Relaxed structures: amorphous SiO2/HfO2 with an oxide layer of 50% Li and 50% Te

Each slab has the added oxide between SiO2 below and HfO2 above. Learned potentials melted, quenched and relaxed it. DFT then relaxed only its middle, for up to 12 steps.

A slab (Hf24Li4O106Si24Te4), relaxed in r2SCAN:
162
Lattice="10.5 0 0 0 10.5 0 0 0 30" pbc="T T F"
O 4.485 0.013 5.369
O 4.401 7.62 5.431
O 4.502 2.638 5.915
O 2.312 8.982 6.009
Si 3.951 9.093 5.967
O 3.802 5.15 6.111
Si 5.057 1.201 6.366
O 6.688 1.162 6.53
O 2.048 3.235 6.743
Si 4.222 6.594 6.712
Si 3.596 3.694 6.759
O 0.42 6.954 7.146
Si 1.615 8.083 7.218
O 8.996 0.065 7.417
O 10.227 4.294 7.368
O 4.698 9.013 7.431
O 5.656 6.439 7.454
O 8.428 6.353 7.644
O 2.917 7.122 7.627
Si 7.608 0.792 7.847
Si 0.862 3.185 7.843
O 4.47 0.941 7.883
Si 9.959 5.845 7.884
O 0.477 1.61 8.026
O 0.916 9.347 8.019
Si 10.395 0.1 8.28
O 4.059 3.789 8.307
Si 6.963 6.134 8.346
O 6.933 4.547 8.637
Si 5.059 10.08 8.579
O 8.03 2.126 8.718
O 6.671 10.283 8.745
O 1.39 3.783 9.27
O 10.266 5.831 9.437
Si 7.273 3.266 9.568
Si 4.392 3.365 9.817
O 6.91 6.897 9.823
O 9.91 10.398 9.824
O 5.83 2.608 9.944
O 4.495 9.851 10.046
Si 0.923 5.007 10.217
O 3.253 2.445 10.547
O 4.589 4.724 10.685
O 1.978 6.16 10.656
O 8.268 3.597 10.782
O 0.195 8.116 10.925
Li 6.636 9.789 10.9
O 8.231 8.683 11.103
Si 9.73 9.385 11.076
Si 7.653 7.138 11.284
O 2.561 8.717 11.386
O 0.24 4.326 11.49
Si 1.547 7.478 11.529
Si 3.862 9.63 11.548
O 8.78 6.042 11.574
Si 9.163 4.477 11.816
O 6.66 0.565 12.109
Si 3.185 2.148 12.153
O 3.532 0.557 12.265
Si 4.912 4.64 12.278
O 4.971 8.791 12.311
O 10.004 10.279 12.39
O 6.419 4.444 12.727
O 6.819 7.082 12.686
O 4.247 3.223 12.78
O 4.31 6.062 12.833
O 1.278 7.015 13.034
O 1.897 2.474 13.081
O 9.047 4.082 13.353
Te 6.48 1.266 13.757
Te 5.228 7.423 13.821
Si 9.611 10.337 13.966
O 8.396 0.991 14.186
O 2.167 4.872 14.329
Hf 7.488 4.787 14.414
O 9.179 8.876 14.414
Si 2.013 3.278 14.532
Si 1.742 6.436 14.478
O 3.112 7.262 14.883
O 5.918 10.376 14.889
O 0.119 0.572 14.975
O 5.805 5.862 15.197
O 3.246 2.495 15.349
O 0.71 3.046 15.423
O 7.612 3.148 15.43
O 8.303 6.139 15.574
O 0.61 6.811 15.574
Hf 9.414 2.235 15.708
Li 1.721 1.073 15.99
Hf 9.354 7.833 16.085
O 7.313 8.459 16.573
Te 4.696 3.105 16.718
O 4.878 8.056 16.735
Te 2.953 7.945 16.911
Hf 6.614 6.603 17.015
Hf 5.844 10.002 16.972
O 5.977 1.715 17.152
O 8.725 1.107 17.269
O 9.395 3.595 17.366
O 2.845 6.096 17.449
O 10.126 8.969 17.514
O 3.962 10.337 17.63
O 1.366 0.879 17.787
O 6.595 4.465 17.846
O 8.652 6.679 17.927
O 3.546 2.689 18.061
Hf 10.165 0.208 18.527
Hf 7.833 2.691 18.487
Hf 9.722 5.173 18.502
O 5.735 6.701 18.892
O 3.114 8.069 18.873
O 6.32 9.761 18.877
Hf 2.978 0.914 19.049
Li 9.157 8.022 19.156
Hf 2.725 6.154 19.532
O 0.709 5.961 19.641
O 9.298 1.848 19.685
O 8.431 4.526 19.744
O 4.062 4.729 19.939
Hf 6.089 4.915 19.898
Hf 5.006 8.543 19.86
O 6.429 2.829 19.972
O 9.413 9.612 20.044
O 1.401 3.322 20.148
O 1.344 0.474 20.338
Li 7.479 9.754 20.402
O 3.944 1.959 20.611
O 3.816 10.004 20.588
O 9.262 7.187 20.934
O 6.478 8.15 21.043
O 3.58 7.229 21.098
Hf 0.227 2.077 21.207
Hf 2.968 3.611 21.473
O 6.421 5.614 21.741
Hf 10.41 5.606 21.748
Hf 5.693 1.894 21.75
Hf 10.248 9.007 21.794
O 6.497 10.436 21.883
O 1.953 5.306 22.027
Hf 2.856 0.215 22.262
O 10.046 3.64 22.309
Hf 7.718 7.258 22.344
O 10.005 0.472 22.405
O 2.104 2.143 22.435
O 4.738 3.767 22.537
O 7.526 2.346 22.6
O 1.571 9.27 22.566
O 0.484 7.181 22.814
Hf 2.575 7.339 22.818
O 8.782 5.68 23.05
O 8.661 8.937 22.961
O 4.572 0.957 23.086
Hf 8.294 0.596 23.52
O 3.692 9.071 23.518
Hf 5.612 9.522 23.5
Hf 5.38 5.48 23.56
Hf 8.418 3.723 23.735
O 6.178 7.551 23.67
O 3.626 6.211 24.062
O 6.764 4.481 24.534
O 9.017 2.067 24.639
O 6.852 10.404 24.69

A slab (Hf24Li4O106Si24Te4), relaxed in r2SCAN:
162
Lattice="10.5 0 0 0 10.5 0 0 0 29" pbc="T T F"
O 0.985 2.749 5.412
O 1.237 5.369 5.539
O 4.037 5.784 5.61
O 2.121 0.061 5.786
O 10.129 0.573 5.787
O 2.299 7.861 5.764
O 9.185 4.072 5.995
Si 1.067 1.28 6.122
Si 0.334 4.105 6.11
O 6.572 4.59 6.098
Si 2.515 6.272 6.087
O 8.583 8.67 6.092
O 7.373 2.01 6.174
O 6.233 7.219 6.158
Si 5.492 5.781 6.424
Si 7.741 3.559 6.626
O 6.373 9.893 6.631
Si 1.964 9.177 6.661
Si 9.562 9.841 6.7
Si 7.108 8.425 6.791
Si 7.122 0.737 7.19
O 0.416 9.106 7.212
O 8.574 0.166 7.717
O 1.441 1.63 7.691
O 0.587 4.054 7.71
O 2.531 6.176 7.705
O 5.068 5.57 7.985
O 2.905 9.26 7.988
O 7.752 3.458 8.282
O 3.155 3.699 8.255
O 6.284 1.317 8.446
Si 1.657 3.068 8.427
O 7.347 8.009 8.35
Si 3.575 5.255 8.539
Si 6.85 2.559 9.391
Si 2.935 9.303 9.594
Li 9.738 3.372 9.703
O 1.134 2.968 9.927
Si 7.418 8.429 9.896
O 4.309 9.993 10.015
O 3.392 5.365 10.126
O 5.552 3.094 10.184
O 2.945 7.822 10.21
O 6.82 9.881 10.283
O 1.699 10.066 10.278
O 8.094 2.347 10.432
O 8.927 8.439 10.466
O 6.49 7.305 10.639
Si 5.454 10.145 11.122
O 3.127 2.366 11.238
Si 3.057 6.554 11.165
Si 4.698 2.595 11.558
Si 1.421 2.687 11.58
O 10.162 3.247 11.713
O 7.976 4.623 11.726
O 5.359 1.07 11.827
Si 8.572 3.048 11.89
Si 1.417 10.185 11.881
O 1.734 6.338 12.043
Si 5.759 7.396 12.083
Si 9.321 8.486 12.053
O 1.018 1.201 12.152
O 4.346 6.609 12.167
O 5.43 8.983 12.311
O 0.245 9.15 12.256
O 9.268 6.927 12.499
O 5.07 3.497 12.814
O 1.885 3.745 12.771
Si 8.133 5.815 12.818
O 2.716 9.668 12.752
O 8.193 9.319 12.883
O 7.927 2.27 13.101
O 6.717 6.6 13.114
Li 4.331 5.014 13.516
Te 1.312 5.309 13.67
Li 6.621 3.354 13.82
O 8.572 5.017 14.115
Te 7.612 0.088 14.209
Te 3.45 10.244 14.454
O 2.861 5.457 14.575
O 9.265 0.605 14.806
O 1.921 0.618 14.986
O 0.189 8.666 15.42
O 3.317 8.754 15.531
O 7.171 9.28 15.535
Si 9.002 4.779 15.659
O 10.105 3.579 15.76
Hf 0.228 0.018 16.049
O 9.836 6.064 16.173
O 7.59 4.273 16.294
Hf 10.334 7.786 17.1
O 0.973 1.438 17.438
O 1.836 7.022 17.447
Hf 6.764 8.705 17.434
O 9.292 9.79 17.432
O 5.009 9.928 17.412
O 5.175 7.394 17.543
O 5.19 4.583 17.56
O 8.294 7.368 17.646
O 1.463 9.479 17.609
O 8.531 1.919 17.68
O 5.203 2.14 17.714
Hf 10.275 3.068 17.677
Hf 3.361 8.617 17.686
Te 3.683 3.41 17.858
Hf 7.048 3.41 18.071
O 1.19 4.306 18.386
O 8.952 4.354 18.541
O 6.962 10.001 19.002
Hf 8.75 0.493 19.14
Hf 5.176 0.607 19.091
Hf 1.731 6.051 19.137
Hf 5.161 6.089 19.113
Hf 1.452 0.37 19.178
Hf 8.424 6.136 19.235
O 3.477 4.758 19.302
O 3.367 10.032 19.27
O 10.37 6.931 19.426
O 3.25 2.159 19.452
O 6.762 4.861 19.453
O 3.395 7.322 19.559
O 6.844 1.993 19.669
O 10.484 2.091 19.663
Li 1.603 3.173 19.719
O 6.761 7.362 19.682
O 10.354 9.96 19.769
O 1.602 0.875 21.294
O 5.111 0.878 21.291
O 8.612 0.877 21.287
O 1.6 6.127 21.296
O 5.109 6.131 21.291
O 8.607 6.131 21.298
O 1.605 3.399 21.494
O 5.108 3.402 21.484
O 8.606 3.405 21.485
O 1.615 8.652 21.491
O 5.114 8.655 21.482
O 8.617 8.652 21.49
Hf 3.357 2.287 21.779
Hf 6.859 2.287 21.773
Hf 10.354 2.284 21.777
Hf 3.364 7.538 21.777
Hf 6.864 7.538 21.778
Hf 10.364 7.535 21.784
Hf 1.606 4.87 22.879
Hf 5.109 4.872 22.873
Hf 8.606 4.871 22.879
Hf 1.615 10.12 22.879
Hf 5.117 10.12 22.874
Hf 8.617 10.123 22.875
O 3.36 0.911 23.247
O 6.868 0.911 23.242
O 10.358 0.909 23.248
O 3.356 6.162 23.245
O 3.36 3.722 23.304
O 6.856 3.721 23.302
O 10.352 3.718 23.306
O 6.855 6.163 23.251
O 10.358 6.16 23.256
O 3.37 8.97 23.305
O 6.863 8.971 23.303
O 10.369 8.967 23.311

A slab (Hf24Li4O106Si24Te4), relaxed in r2SCAN:
162
Lattice="10.5 0 0 0 10.5 0 0 0 29" pbc="T T F"
O 3.092 10.142 5.341
O 5.09 1.649 5.358
O 2.459 2.173 5.374
O 7.808 2.2 5.623
O 2.63 7.328 5.648
Si 3.602 1.123 5.843
O 10.441 2.784 5.938
O 6.095 4.151 5.885
O 2.141 4.635 6.031
O 9.418 0.23 6.101
Si 6.279 2.517 6.075
O 0.182 6.115 6.093
Si 3.26 8.761 6.191
Si 1.507 3.139 6.27
Si 9.194 1.832 6.4
Si 1.749 6.162 6.424
O 4.846 8.746 6.415
O 8.343 5.433 6.53
O 9.32 8.074 6.658
O 6.265 6.781 6.83
Si 6.777 5.261 6.875
Si 9.443 6.507 7.029
O 7.219 9.412 6.953
Si 8.832 9.543 7.054
Si 6.088 8.315 7.321
O 3.617 1.126 7.474
O 6.202 2.205 7.674
O 2.619 8.9 7.669
O 1.699 2.822 7.865
O 8.988 1.961 8.024
O 1.749 6.509 8.031
O 6.53 4.688 8.375
Si 3.077 2.262 8.501
O 4.138 3.494 8.601
O 9.324 9.931 8.553
O 9.465 6.393 8.661
Si 2.61 7.685 8.743
Si 5.746 3.326 8.752
O 5.972 8.357 8.953
O 3.969 6.852 9.057
Si 9.259 0.915 9.232
O 2.818 1.467 9.866
Si 5.131 7.481 10.011
O 0.07 1.358 10.098
O 1.98 8.279 10.07
O 8.038 0.986 10.284
O 5.96 2.83 10.266
Si 9.546 6.584 10.297
O 0.529 6.129 10.758
O 5.925 6.337 10.786
O 8.415 5.631 10.976
O 9.336 8.054 11.015
O 4.415 8.454 11.084
Si 2.876 0.946 11.386
Si 2.827 8.436 11.445
Si 0.244 2.115 11.54
O 0.231 3.718 11.474
Si 5.5 2.318 11.726
O 4.427 1.1 11.791
Te 1.638 5.018 11.805
Si 8.088 0.955 11.902
Si 7.129 6.086 11.854
O 2.453 9.955 11.86
O 1.724 1.8 12.161
O 9.5 1.587 12.436
O 2.453 7.209 12.398
O 7.945 9.935 12.372
O 6.846 1.825 12.478
O 4.715 3.487 12.503
Si 8.686 8.486 12.492
O 7.457 7.426 12.681
O 6.698 4.995 12.94
O 1.332 5.224 13.614
Si 5.369 4.424 13.673
O 9.65 8.535 13.771
O 4.25 5.491 14.142
O 3.318 8.746 14.413
Hf 2.607 6.829 14.526
Te 2.752 0.021 14.696
O 5.721 3.628 15.013
O 0.958 7.179 15.487
O 1.177 10.172 15.643
Te 7.56 1.365 15.828
Hf 9.988 8.443 15.803
Li 0.905 4.386 15.975
O 2.634 3.592 16.21
O 3.665 0.142 16.303
O 8.672 2.71 16.251
Hf 4.396 4.578 16.326
O 3.491 6.608 16.331
O 8.489 10.234 16.412
O 8.685 7.191 16.528
Li 4.426 8.589 16.699
O 5.971 5.399 17.525
O 6.773 1.324 17.612
O 4.754 3.006 17.642
O 6.168 8.569 17.556
O 0.482 8.877 17.657
O 0.815 5.166 17.784
Hf 2.119 10.332 17.794
O 1.051 1.7 17.86
Hf 7.192 6.95 17.916
Li 7.52 3.298 18.106
Hf 2.685 3.034 18.228
O 3.382 4.995 18.182
O 3.171 8.705 18.163
Hf 2.488 6.798 18.301
Hf 7.419 9.977 18.367
O 3.41 1.08 18.759
O 9.223 3.298 18.968
O 8.449 8.248 18.975
O 9.112 0.165 19.294
Te 10.219 4.94 19.301
Hf 10.358 1.673 19.44
Hf 5.212 1.885 19.372
Hf 5.019 5.083 19.493
Hf 10.268 8.796 19.501
O 3.812 6.754 19.741
O 6.472 3.447 19.843
O 1.088 3.57 19.844
O 6.581 6.565 19.824
O 0.964 7.05 19.776
Li 4.496 8.483 19.805
O 1.138 10.382 19.818
O 6.268 0.066 19.851
O 3.85 3.346 19.973
O 0.009 1.682 21.542
O 0.004 5.177 21.542
O 0.006 8.679 21.544
O 5.258 1.677 21.554
O 5.254 5.171 21.556
O 5.255 8.668 21.555
O 2.538 1.676 21.738
O 7.786 1.674 21.747
O 2.534 5.181 21.74
O 2.535 8.679 21.74
O 7.781 5.172 21.755
O 7.784 8.674 21.75
Hf 1.42 3.428 22.021
Hf 6.67 3.422 22.042
Hf 1.419 6.929 22.023
Hf 6.669 6.923 22.042
Hf 1.421 10.429 22.024
Hf 6.673 10.424 22.038
Hf 4.004 1.675 23.134
Hf 9.262 1.675 23.133
Hf 4.003 5.176 23.136
Hf 9.261 5.173 23.134
Hf 4.003 8.675 23.136
Hf 9.259 8.675 23.134
O 0.057 3.428 23.499
O 5.299 3.422 23.514
O 0.055 6.926 23.5
O 5.3 6.92 23.515
O 0.055 10.43 23.498
O 5.299 10.424 23.505
O 2.857 3.427 23.55
O 8.114 3.422 23.567
O 2.857 6.929 23.555
O 8.115 6.926 23.564
O 2.856 10.427 23.558
O 8.113 10.426 23.564

A slab (Hf24Li4O106Si24Te4), relaxed in r2SCAN:
162
Lattice="10.5 0 0 0 10.5 0 0 0 29" pbc="T T F"
O 4.387 8.602 5.324
O 2.157 7.042 5.464
O 7.006 9.18 5.489
O 1.742 9.541 5.542
O 4.971 0.527 5.734
O 9.665 8.575 5.752
Si 2.89 8.423 5.9
Si 5.517 9.542 6.041
O 10.315 5.756 6.144
O 5.868 2.868 6.179
O 2.182 4.626 6.204
O 7.888 6.806 6.248
O 10.125 0.453 6.272
O 8.047 4.34 6.349
Si 8.16 8.385 6.323
Si 1.388 6 6.442
Si 0.329 9.527 6.362
O 3.144 2.26 6.487
Si 4.702 1.822 6.646
O 0.4 2.81 6.663
Si 8.85 5.644 6.813
Si 1.938 3.24 6.967
Si 7.188 3.207 7.071
Si 9.874 1.693 7.244
O 8.286 2.009 7.226
O 3.113 8.473 7.517
O 5.635 9.435 7.654
O 8.072 8.752 7.917
O 0.643 9.047 7.9
O 1.496 6.551 7.973
O 4.987 1.571 8.238
O 8.966 5.626 8.436
Si 1.843 8.073 8.441
O 6.578 3.609 8.54
O 1.97 3.516 8.552
O 10.328 1.296 8.729
Si 6.776 9.222 8.781
O 2.357 0.881 9.278
Si 5.4 2.687 9.34
Si 2.472 2.527 9.737
O 7.203 10.469 9.696
O 6.174 8.112 9.765
Si 0.8 0.831 9.948
O 2.284 8.335 9.924
Li 3.552 9.872 9.861
O 3.979 3.074 10.038
Si 8.991 6.129 9.992
Li 7.8 3.538 10.302
O 7.4 5.955 10.319
O 6.339 2.193 10.549
O 9.677 7.529 10.529
O 1.229 2.229 10.796
O 9.547 4.829 10.795
Si 6.213 6.918 10.84
O 0.256 10.069 10.785
Si 6.281 0.569 10.92
O 4.826 6.149 10.975
O 4.848 10.482 11.009
O 2.257 5.699 11.6
Si 10.499 8.608 11.577
Te 3.288 7.238 11.839
O 8.485 2.95 12.122
O 7.238 0.525 12.264
O 6.674 7.487 12.302
O 1.28 7.956 12.291
Si 9.242 4.401 12.355
O 9.519 8.98 12.862
Li 7.566 9.184 12.923
O 8.196 5.438 13.002
Si 7.687 1.885 13.091
O 0.134 4.22 13.084
O 6.331 2.658 13.496
Hf 1.323 5.84 13.501
Si 7.182 6.561 13.618
O 3.281 6.684 13.758
O 10.338 6.88 14.137
O 8.693 1.318 14.217
O 6.02 5.905 14.43
O 7.918 7.77 14.415
Si 9.508 8.208 14.421
Te 4.91 2.388 14.803
O 4.159 4.035 14.846
Te 10.317 2.184 14.91
O 1.648 5.044 15.262
O 9.328 3.544 15.665
O 9.792 9.056 15.724
Hf 4.499 6.036 15.758
O 6.157 2.47 16.132
O 5.364 7.633 16.485
O 10.467 1.408 16.603
Si 1.384 5.883 16.615
O 2.717 6.895 16.683
O 0.082 6.792 16.75
O 4.859 4.957 17.513
O 7.941 1.72 17.78
Te 9.469 2.877 17.814
O 1.366 4.766 17.802
Hf 9.943 8.4 17.795
O 1.064 9.7 17.828
O 7.917 4.248 17.949
O 4.408 9.881 17.944
O 7.937 9.227 17.964
Hf 6.163 2.976 18.135
Hf 2.785 8.529 18.143
O 4.305 2.326 18.153
Hf 6.006 8.431 18.21
Li 2.693 3.277 18.531
O 1.353 7.461 19.032
O 6.511 6.739 19.136
O 9.429 6.799 19.066
O 4.18 7.477 19.079
Hf 7.956 0.253 19.414
O 9.772 1.544 19.377
Hf 4.593 5.594 19.429
Hf 0.944 0.363 19.536
Hf 4.265 0.756 19.452
O 2.38 1.675 19.526
Hf 8.023 5.518 19.513
Hf 0.831 5.659 19.547
O 6.242 1.513 19.558
O 6.152 4.279 19.922
O 2.768 4.728 19.933
O 9.717 9.552 19.894
O 2.717 9.657 19.947
O 9.755 4.384 20.003
O 6.264 9.546 19.965
O 0.978 0.292 21.608
O 4.477 0.287 21.609
O 7.972 0.29 21.611
O 0.97 5.541 21.612
O 4.47 5.542 21.614
O 7.972 5.538 21.613
O 0.971 3.016 21.806
O 4.473 3.014 21.799
O 7.969 3.013 21.804
O 0.967 8.264 21.807
O 4.471 8.262 21.809
O 7.975 8.26 21.801
Hf 2.722 4.131 22.092
Hf 6.22 4.133 22.094
Hf 9.72 4.131 22.094
Hf 2.72 9.378 22.092
Hf 6.224 9.379 22.093
Hf 9.721 9.381 22.092
Hf 0.973 1.543 23.192
Hf 4.474 1.543 23.19
Hf 7.97 1.545 23.195
Hf 0.966 6.793 23.198
Hf 4.468 6.792 23.199
Hf 7.971 6.794 23.196
O 2.726 0.247 23.563
O 6.225 0.25 23.565
O 9.725 0.254 23.56
O 2.725 2.689 23.616
O 6.219 2.694 23.622
O 9.719 2.693 23.621
O 2.719 5.497 23.568
O 6.218 5.501 23.569
O 9.719 5.501 23.568
O 2.715 7.939 23.622
O 6.224 7.942 23.62
O 9.717 7.945 23.627

A slab (Hf24Li4O106Si24Te4), relaxed in r2SCAN:
162
Lattice="10.5 0 0 0 10.5 0 0 0 29" pbc="T T F"
O 2.104 0.169 5.526
O 1.002 2.716 5.464
O 2.278 7.878 5.485
O 9.487 4.816 5.581
O 1.642 5.239 5.592
O 3.65 2.209 5.729
O 10.461 9.365 5.788
Si 0.465 4.179 6.006
Si 2.14 1.703 6.078
Si 1.547 9.244 6.067
O 7.857 9.764 6.134
O 6.905 5.936 6.229
O 4.192 6.049 6.171
Si 2.596 6.413 6.19
O 9.032 7.354 6.172
O 5.622 3.816 6.328
Si 8.516 5.862 6.442
O 6.033 1.217 6.5
Si 9.152 8.893 6.6
Si 4.952 2.414 6.676
Si 5.515 5.344 6.843
Si 6.982 0.121 7.203
O 0.287 3.91 7.596
O 2.01 1.713 7.714
O 2.138 6.531 7.745
O 1.738 9.137 7.671
O 8.753 5.523 8.006
O 6.092 9.52 8.033
O 8.085 0.843 8.186
O 4.447 2.524 8.227
O 9.304 9.105 8.235
O 5.449 5.414 8.479
O 3.814 0.083 8.594
Si 2.284 7.912 8.568
Si 9.769 4.477 8.696
Si 3.244 1.565 8.757
O 3.886 8.082 8.816
Si 4.805 9.402 9.004
Si 8.65 10.189 9.2
O 8.932 3.31 9.478
O 0.171 5.267 9.768
Si 6.155 5.804 9.908
O 7.136 7.008 9.966
O 1.595 7.914 10.014
O 2.716 2.029 10.203
O 6.705 4.321 10.496
O 5.358 9.659 10.485
O 8.51 9.937 10.69
Si 8.117 3.6 10.879
O 4.882 5.99 10.937
Li 7.719 8.212 11.138
Si 0.115 5.016 11.372
Li 5.163 3.567 11.482
O 1.038 3.708 11.633
Si 1.625 7.684 11.62
O 7.777 2.251 11.691
Si 2.199 2.571 11.673
O 9.072 4.621 11.708
O 0.549 6.498 11.943
Si 5.173 9.735 12.097
O 3.034 7.188 12.22
Si 4.596 6.768 12.323
O 1.27 9.09 12.347
O 3.466 3.252 12.367
O 3.67 10.178 12.433
O 1.611 1.271 12.465
O 5.427 8.179 12.574
O 6.284 0.233 12.687
Si 6.942 1.719 13.037
Si 2.143 10.323 13.034
O 5.761 2.796 13.209
O 4.94 5.756 13.533
O 7.865 6.541 13.727
O 10.264 5.163 13.994
Hf 4.244 3.897 14.171
O 7.935 1.57 14.297
Te 9.62 6.933 14.441
O 2.433 4.71 14.554
O 2.137 10.248 14.621
Li 9.711 2.199 14.9
Si 0.967 4.891 15.141
Hf 6.768 6.07 15.388
Te 3.794 8.623 15.44
O 5.834 4.317 15.481
O 4.642 10.196 15.694
O 0.731 6.401 15.833
O 5.386 7.374 15.793
Li 3.018 0.979 15.863
O 3.885 2.777 15.942
O 0.383 3.55 15.851
Te 7.905 0.04 15.974
O 9.69 0.708 16.068
O 8.736 6.623 16.093
O 7.168 1.216 17.247
Te 5.087 3.469 17.271
O 3.431 8.129 17.262
O 8.747 9.307 17.317
O 6.784 5.692 17.471
O 1.517 1.457 17.638
O 4.246 5.159 17.629
O 1.539 5.089 17.745
Hf 0.407 3.291 17.885
Hf 0.085 6.657 17.92
O 0.84 8.635 17.862
O 6.278 8.689 17.853
Hf 10.375 0 18.027
Hf 5.237 7.089 18.027
O 9.524 4.777 18.262
O 9.539 2.011 18.494
O 3.821 3.075 18.841
O 3.677 10.26 19.024
O 8.975 7.104 19.064
Hf 7.724 1.508 19.248
Hf 7.825 5.317 19.182
Hf 2.497 8.646 19.157
Hf 7.716 8.784 19.173
Hf 2.703 1.4 19.296
Hf 2.79 5.107 19.251
O 3.76 6.956 19.448
O 9.045 10.344 19.525
O 6.943 3.428 19.577
O 1.259 6.752 19.643
O 1.409 3.383 19.706
O 6.489 6.866 19.731
O 1.233 10.39 19.73
O 6.542 10.461 19.78
O 7.726 1.635 21.348
O 2.479 1.639 21.36
O 2.482 5.136 21.366
O 7.729 5.142 21.35
O 2.479 8.632 21.36
O 7.727 8.633 21.354
O 5.199 1.627 21.548
O 10.454 1.637 21.549
O 10.454 8.635 21.548
O 5.204 5.13 21.557
O 10.455 5.134 21.554
O 5.202 8.628 21.554
Hf 1.072 3.385 21.848
Hf 6.315 3.379 21.832
Hf 1.073 6.885 21.845
Hf 6.321 6.88 21.842
Hf 1.07 10.384 21.839
Hf 6.316 10.38 21.837
Hf 3.735 1.627 22.945
Hf 8.982 1.634 22.933
Hf 3.738 5.127 22.95
Hf 8.982 5.134 22.937
Hf 3.735 8.626 22.945
Hf 8.985 8.634 22.936
O 2.443 3.379 23.323
O 7.69 3.386 23.299
O 2.443 6.886 23.322
O 7.692 6.885 23.316
O 2.443 10.384 23.311
O 7.691 10.39 23.306
O 4.886 3.374 23.367
O 10.13 3.383 23.369
O 4.886 6.876 23.372
O 10.132 6.886 23.363
O 4.886 10.376 23.37
O 10.132 10.384 23.362

A slab (Hf24Li4O106Si24Te4), relaxed in r2SCAN:
162
Lattice="10.5 0 0 0 10.5 0 0 0 29" pbc="T T F"
O 3.56 4.599 5.299
O 1.228 3.155 5.502
O 5.62 2.829 5.625
O 6.222 5.467 5.553
O 1.014 5.761 5.652
O 0.452 0.403 5.896
Si 5.069 4.354 5.945
O 6.392 0.08 6.01
Si 2.032 4.522 5.95
O 8.871 6.285 5.966
O 6.923 8.059 6.074
O 0.21 8.219 6.156
Si 7.275 6.494 6.308
Si 0.953 1.858 6.463
Si 10.4 6.647 6.453
Si 6.131 1.59 6.577
Si 10.399 9.663 6.829
Si 7.186 9.444 6.889
O 8.786 9.761 6.999
O 2.431 1.623 7.072
O 7.603 1.926 7.136
O 10.278 2.245 7.517
O 4.848 4.446 7.552
O 2.263 4.556 7.562
O 5.017 1.381 7.73
O 8.531 4.134 7.892
O 7.056 6.276 7.899
Si 8.781 2.547 8.024
O 0.083 6.417 8.063
Si 3.51 1.493 8.264
O 0.661 9.747 8.274
O 6.623 9.384 8.424
Si 3.548 4.322 8.521
Si 7.683 5.137 8.83
O 3.064 0.186 9.073
O 3.448 2.837 9.169
O 8.997 8.176 9.223
Si 9.888 6.834 9.434
Si 1.535 10.244 9.548
O 8.809 2.214 9.592
O 3.462 5.415 9.654
Si 7.693 9.073 9.694
O 6.532 4.644 9.867
O 8.782 5.733 9.877
O 0.521 0.826 10.243
O 8.429 10.358 10.364
Si 9.447 1.109 10.592
O 0.472 6.787 10.599
O 1.826 9.082 10.603
O 6.957 8.272 10.914
Si 3.461 5.636 11.245
O 3.613 7.232 11.378
Si 6.3 4.582 11.5
O 4.73 4.857 11.844
Si 2.575 8.374 11.836
O 2.05 5.21 11.959
O 9.364 1.712 12.094
O 6.855 3.274 12.135
Si 0.785 6.245 12.125
Te 8.271 7.318 12.137
O 7.111 5.851 12.314
O 3.476 9.432 12.622
O 9.932 5.732 12.801
O 1.438 7.631 12.784
Li 8.598 4.058 12.882
Li 6.248 1.757 12.976
O 9.95 10.064 13.248
Si 9.06 1.141 13.611
O 7.585 0.329 13.663
O 4.448 0.872 13.805
O 7.941 8.046 13.855
O 8.467 2.671 14.207
O 5.764 9.083 14.47
Te 3.882 9.622 14.501
O 1.961 0.084 14.601
Si 7.326 9.449 14.552
Te 0.283 9.854 14.923
O 10.055 1.134 15.04
O 5.884 2.61 15.077
Si 4.497 1.749 15.19
O 3.276 2.785 15.216
Te 7.574 2.855 15.949
O 7.727 4.703 15.932
Li 6.071 5.778 15.909
O 8.063 9.716 15.95
O 4.454 0.466 16.193
Si 3.068 4.05 16.219
O 1.51 4.472 16.242
O 4.32 5.077 16.172
Li 0.147 2.53 16.451
O 3.297 3.472 17.75
O 9.732 3.716 17.785
O 10.068 1.073 17.869
O 6.392 3.669 17.877
O 6.356 6.232 17.928
O 2.784 8.98 17.909
O 6.255 9.007 17.901
O 6.406 0.99 17.995
O 9.794 6.264 17.969
O 9.94 9.056 17.978
O 2.755 0.956 18.145
Hf 8.042 10.098 18.086
Hf 0.943 5.062 18.165
O 2.812 6.051 18.181
Hf 4.682 4.981 18.336
Hf 8.104 4.995 18.278
Hf 4.569 10.239 18.263
Hf 1.123 10.192 18.486
Hf 9.843 2.342 19.442
O 1.166 3.509 19.448
Hf 6.401 2.336 19.497
Hf 2.913 2.381 19.515
Hf 2.837 7.603 19.489
Hf 9.842 7.649 19.503
Hf 6.311 7.653 19.461
O 8.064 8.759 19.628
O 8.119 3.541 19.72
O 4.557 8.769 19.722
O 8.189 0.971 19.844
O 4.661 3.534 19.797
O 4.635 0.988 19.916
O 1.003 6.252 19.933
O 4.658 6.272 19.946
O 8.086 6.25 19.923
O 1.117 8.76 19.882
O 1.045 1.026 20.026
O 2.85 2.146 21.621
O 6.353 2.149 21.618
O 9.844 2.152 21.622
O 2.866 7.395 21.614
O 6.36 7.399 21.614
O 9.852 7.4 21.621
O 2.858 4.868 21.814
O 6.359 4.87 21.817
O 9.858 4.874 21.824
O 2.855 10.12 21.81
O 6.359 10.123 21.809
O 9.857 10.122 21.813
Hf 1.106 0.736 22.104
Hf 4.607 0.737 22.099
Hf 8.107 0.742 22.101
Hf 1.111 5.983 22.104
Hf 4.61 5.986 22.101
Hf 8.107 5.989 22.106
Hf 2.856 3.4 23.206
Hf 6.355 3.4 23.206
Hf 9.854 3.401 23.211
Hf 2.861 8.648 23.199
Hf 6.359 8.651 23.199
Hf 9.858 8.653 23.204
O 1.1 2.104 23.577
O 4.605 2.106 23.573
O 8.1 2.108 23.579
O 1.11 4.546 23.636
O 4.604 4.549 23.632
O 8.105 4.551 23.636
O 1.115 7.354 23.571
O 4.614 7.357 23.572
O 8.104 7.359 23.578
O 1.108 9.795 23.63
O 4.608 9.799 23.624
O 8.11 9.802 23.627
